Relaxed surfaces of ThCu2Si2 (I4/mmm)

Miller indices refer to the conventional cell with roughly a = 4.1 Å, c = 9.9 Å. A slab's termination, or an adsorbate's site, needn't be the most stable one. Unless it was free, the lattice is the bulk crystal's, which may come from another functional.

A (103) slab (12 Cu, 12 Si and 6 Th atoms), relaxed in r2SCAN:
30
Lattice="4.1176 0 0 -2.0588 7.8675 0 0 0 29.648" pbc="T T F"
Cu 2.059 1.462 8.14
Si 0 6.94 8.226
Si 0 2.499 8.579
Th 2.059 4.774 8.58
Cu 0 0.078 8.795
Cu 0 6.097 10.522
Si 0 3.715 10.674
Th 2.059 1.372 10.952
Si 2.059 6.994 11.26
Cu 2.059 4.594 11.603
Cu 0 2.869 12.922
Si 0 0.489 13.253
Th 0 6.061 13.592
Si 2.059 3.723 13.848
Cu 2.059 1.342 14.101
Cu 2.059 7.5 15.547
Si 2.059 5.119 15.8
Th 0 2.78 16.056
Si 2.059 0.485 16.395
Cu 0 5.973 16.726
Cu 2.059 4.248 18.045
Si 2.059 1.848 18.388
Th 2.059 7.47 18.696
Si 0 5.127 18.974
Cu 0 2.745 19.126
Cu 2.059 0.897 20.853
Th 2.059 4.068 21.068
Si 0 6.343 21.069
Si 0 1.902 21.422
Cu 2.059 7.38 21.508

A (112) slab (12 Cu, 12 Si and 6 Th atoms), relaxed in r2SCAN:
30
Lattice="5.6768 0 0 0 5.8232 0 0 0 29.3439" pbc="T T F"
Si 2.998 0 7.802
Cu 1.274 1.454 8.537
Th 4.061 2.912 8.468
Cu 1.274 4.369 8.537
Si 5.122 0 8.84
Si 1.621 2.912 10.316
Cu 5.513 1.385 10.882
Cu 5.513 4.438 10.882
Th 2.693 0 10.951
Si 3.734 2.912 11.49
Si 0.142 0 12.813
Cu 4.033 1.491 13.426
Th 1.184 2.912 13.412
Cu 4.033 4.332 13.426
Si 2.232 0 14.015
Si 4.345 2.912 15.329
Th 5.393 0 15.932
Cu 2.544 1.42 15.918
Cu 2.544 4.403 15.918
Si 0.759 2.912 16.531
Si 2.843 0 17.854
Th 3.884 2.912 18.393
Cu 1.064 1.527 18.461
Cu 1.064 4.297 18.461
Si 4.956 0 19.028
Si 1.455 2.912 20.504
Cu 5.303 1.458 20.807
Cu 5.303 4.366 20.807
Th 2.516 0 20.876
Si 3.579 2.912 21.542

A (104) slab (20 Cu, 20 Si and 10 Th atoms), relaxed in r2SCAN with the first 15 atoms held:
50
Lattice="4.1176 0 0 0 19.1383 0 0 0 26.1244" pbc="T T F"
Cu 0 7.976 12.023
Si 0 10.38 12.043
Th 2.059 12.761 12.023
Si 0 15.142 12.004
Cu 0 17.545 12.023
Th 0 1.42 13.072
Si 2.059 3.801 13.052
Cu 2.059 6.205 13.072
Cu 2.059 15.774 13.072
Si 2.059 18.177 13.091
Cu 0 4.433 14.12
Si 0 6.837 14.14
Th 2.059 9.217 14.12
Si 0 11.598 14.101
Cu 0 14.002 14.12
Si 0 2.966 7.875
Si 0 17.619 7.879
Th 2.059 0.731 7.965
Cu 0 5.33 8.145
Cu 2.059 3.853 8.646
Si 2.059 6.297 8.729
Si 2.059 10.751 8.932
Th 0 8.56 9.011
Cu 2.059 13.095 9.205
Cu 0 11.607 9.759
Th 2.059 16.317 9.791
Si 0 14.02 9.863
Si 0 18.675 9.949
Cu 0 1.903 10.05
Si 2.059 2.647 10.936
Th 0 4.927 10.933
Si 2.059 7.296 10.941
Cu 2.059 0.226 10.993
Cu 2.059 9.69 11.11
Cu 2.059 12.285 15.037
Th 0 17.039 15.118
Si 2.059 0.227 15.19
Si 2.059 14.688 15.209
Cu 2.059 2.593 15.307
Cu 0 0.956 16.066
Th 2.059 5.591 16.1
Si 0 3.34 16.254
Si 0 7.874 16.331
Cu 0 10.314 16.421
Cu 2.059 8.83 16.921
Th 0 13.396 17.125
Cu 2.059 18.042 17.117
Si 2.059 11.19 17.197
Si 2.059 15.682 17.451
Cu 0 16.7 17.865

A (116) slab (16 Cu, 16 Si and 8 Th atoms), relaxed in r2SCAN:
40
Lattice="5.8232 0 0 0 10.0023 0 0 0 26.2988" pbc="T T F"
Si 0 2.792 7.853
Th 0 9.886 8.34
Cu 1.226 4.748 8.387
Cu 4.597 4.748 8.387
Si 0 6.818 8.44
Si 2.912 0.321 9.149
Cu 1.555 2.251 9.593
Cu 4.268 2.251 9.593
Th 2.912 7.277 9.613
Si 2.912 4.181 9.908
Si 0 7.846 10.637
Th 0 4.721 11.035
Cu 1.433 9.747 11.031
Cu 4.39 9.747 11.031
Si 0 1.651 11.363
Si 2.912 5.323 12.047
Th 2.912 2.191 12.41
Cu 1.467 7.216 12.441
Cu 4.356 7.216 12.441
Si 2.912 9.105 12.797
Si 0 2.766 13.502
Cu 1.444 4.655 13.858
Cu 4.379 4.655 13.858
Th 0 9.681 13.889
Si 0 6.549 14.251
Si 2.912 0.219 14.936
Cu 1.478 2.124 15.268
Cu 4.345 2.124 15.268
Th 2.912 7.151 15.264
Si 2.912 4.026 15.662
Si 0 7.691 16.391
Th 0 4.594 16.686
Cu 1.357 9.621 16.705
Cu 4.467 9.621 16.705
Si 0 1.549 17.15
Si 2.912 5.054 17.859
Cu 1.685 7.124 17.912
Cu 4.138 7.124 17.912
Th 2.912 1.986 17.958
Si 2.912 9.08 18.446
